Relaxed structures: Fm-3m CaF2(111) on Fm-3m K2O(111)

4 cells of CaF2(111) on 3 of K2O(111), with [1-10] along [1-21]; the film is strained by +1.0% and +1.0% in the plane and −1.0% along its normal. The learned potential PET-MAD placed the film on the substrate, for up to three pairs of terminations. DFT then relaxed up to 6 Å on each side of the interface, with the rest of the substrate held and the rest of the film rigid, and the same atoms of each slab alone.

The interface (24 Ca, 48 F, 30 K and 15 O atoms), relaxed in r2SCAN+rVV10:
117
Lattice="0 7.7545 0 -6.7156 -3.8772 0 0 0 50.4" pbc="T T F"
K -6.714 1.284 6.979
K -2.237 1.284 6.979
K -4.475 5.161 6.979
O -4.477 2.579 8.026
O 0 2.579 8.026
O -2.238 6.456 8.026
K -4.474 -0.004 8.933
K -6.713 3.873 8.933
K -2.235 3.873 8.933
K -4.479 2.581 10.758
K -0.002 2.581 10.758
K -2.241 6.459 10.758
O -4.474 -0.002 11.672
O -6.713 3.875 11.672
O -2.236 3.875 11.672
K -4.477 -2.585 12.568
K -2.239 1.292 12.568
K 0 5.17 12.568
K -4.477 0 14.395
K 0 0 14.395
K -2.239 3.877 14.395
O -4.477 -2.585 15.309
O -2.239 1.292 15.309
O 0 5.17 15.309
K -2.239 -1.292 16.223
K -4.477 2.585 16.223
K 0 2.585 16.223
K -4.477 -2.585 18.051
K -2.239 1.292 18.051
K 0 5.17 18.051
O -6.708 -1.288 18.963
O -2.243 -1.287 18.964
O -4.477 2.579 18.964
K -4.473 0.003 19.906
K -6.713 3.877 19.883
K -2.238 3.88 19.863
K -4.453 2.612 21.729
K -0.026 2.596 21.719
K -2.223 6.438 21.727
O -6.711 -3.872 22.595
O -2.231 3.881 22.569
O -4.471 0.007 22.664
K -4.522 -2.529 23.598
K -2.242 1.238 23.601
K -6.647 1.311 23.607
F -5.476 -1.906 26.247
F -2.132 0.106 26.249
F -5.537 2 26.248
F -2.134 3.951 26.36
Ca -4.382 0.067 27.002
Ca -1 2.018 27.07
Ca -4.377 3.921 27.074
Ca -1.04 5.902 27.075
F -6.617 -3.808 27.837
F -3.27 -1.847 27.818
F -6.592 0.065 27.818
F -3.274 1.989 27.816
F -4.378 0.069 29.363
F -1.021 2.011 29.37
F -4.374 3.944 29.372
F -1.023 5.883 29.372
Ca -3.263 -1.865 30.14
Ca -6.611 0.071 30.14
Ca -3.26 2.001 30.139
Ca -6.616 -3.808 30.15
F -5.498 -1.871 30.903
F -2.137 0.069 30.903
F -5.498 2.01 30.903
F -2.139 3.946 30.902
F -6.616 -3.808 32.472
F -3.259 -1.869 32.472
F -6.616 0.069 32.472
F -3.259 2.008 32.472
Ca -5.497 -1.87 33.236
Ca -2.139 0.069 33.236
Ca -5.497 2.007 33.236
Ca -2.139 3.946 33.236
F -4.378 0.069 34.001
F -1.02 2.007 34.001
F -4.378 3.946 34.001
F -1.02 5.885 34.001
F -5.497 -1.869 35.574
F -2.139 0.069 35.574
F -5.497 2.008 35.574
F -2.139 3.946 35.574
Ca -4.378 0.069 36.338
Ca -1.02 2.007 36.338
Ca -4.378 3.946 36.338
Ca -1.02 5.885 36.338
F -6.616 -3.808 37.103
F -3.258 -1.87 37.103
F -6.616 0.069 37.103
F -3.258 2.008 37.103
F -4.377 0.068 38.677
F -1.02 2.007 38.677
F -4.377 3.945 38.677
F -1.02 5.884 38.677
Ca -6.619 -3.809 39.445
Ca -3.261 -1.87 39.445
Ca -6.619 0.069 39.445
Ca -3.261 2.007 39.445
F -5.496 -1.87 40.21
F -2.138 0.068 40.21
F -5.496 2.007 40.21
F -2.138 3.946 40.21
F -6.611 -3.807 41.758
F -3.253 -1.868 41.758
F -6.611 0.071 41.758
F -3.253 2.009 41.758
Ca -5.493 -1.87 42.53
Ca -2.135 0.069 42.53
Ca -5.493 2.007 42.53
Ca -2.135 3.946 42.53
F -4.372 0.072 43.321
F -1.014 2.011 43.321
F -4.372 3.949 43.321
F -1.014 5.888 43.321

The strained slab of Fm-3m CaF2(111) alone (24 Ca and 48 F atoms), relaxed in r2SCAN+rVV10:
72
Lattice="0 7.7545 0 -6.7156 -3.8772 0 0 0 30.24" pbc="T T F"
F -5.492 -1.869 6.586
F -2.134 0.069 6.586
F -5.492 2.008 6.586
F -2.134 3.947 6.586
Ca -4.373 0.07 7.376
Ca -1.015 2.008 7.376
Ca -4.373 3.947 7.376
Ca -1.015 5.886 7.376
F -6.61 -3.808 8.149
F -3.253 -1.869 8.149
F -6.61 0.07 8.149
F -3.253 2.008 8.149
F -4.374 0.071 9.696
F -1.016 2.009 9.696
F -4.374 3.948 9.696
F -1.016 5.887 9.696
Ca -6.613 -3.805 10.463
Ca -3.255 -1.867 10.463
Ca -6.613 0.072 10.463
Ca -3.255 2.01 10.463
F -5.493 -1.867 11.23
F -2.136 0.071 11.23
F -5.493 2.01 11.23
F -2.136 3.949 11.23
F -6.614 -3.804 12.805
F -3.256 -1.866 12.805
F -6.614 0.073 12.805
F -3.256 2.011 12.805
Ca -5.495 -1.866 13.569
Ca -2.137 0.072 13.569
Ca -5.495 2.011 13.569
Ca -2.137 3.95 13.569
F -4.375 0.072 14.334
F -1.018 2.011 14.334
F -4.375 3.95 14.334
F -1.018 5.888 14.334
F -5.495 -1.866 15.907
F -2.137 0.073 15.907
F -5.495 2.011 15.907
F -2.137 3.95 15.907
Ca -4.375 0.073 16.671
Ca -1.018 2.011 16.671
Ca -4.375 3.95 16.671
Ca -1.018 5.888 16.671
F -6.614 -3.805 17.436
F -3.256 -1.866 17.436
F -6.614 0.072 17.436
F -3.256 2.011 17.436
F -4.375 0.072 19.009
F -1.017 2.01 19.009
F -4.375 3.949 19.009
F -1.017 5.888 19.009
Ca -6.617 -3.805 19.778
Ca -3.259 -1.866 19.778
Ca -6.617 0.072 19.778
Ca -3.259 2.011 19.778
F -5.494 -1.867 20.543
F -2.136 0.072 20.543
F -5.494 2.011 20.543
F -2.136 3.949 20.543
F -6.608 -3.803 22.091
F -3.251 -1.864 22.091
F -6.608 0.074 22.091
F -3.251 2.013 22.091
Ca -5.491 -1.867 22.863
Ca -2.133 0.072 22.863
Ca -5.491 2.011 22.863
Ca -2.133 3.949 22.863
F -4.37 0.076 23.654
F -1.012 2.014 23.654
F -4.37 3.953 23.654
F -1.012 5.892 23.654
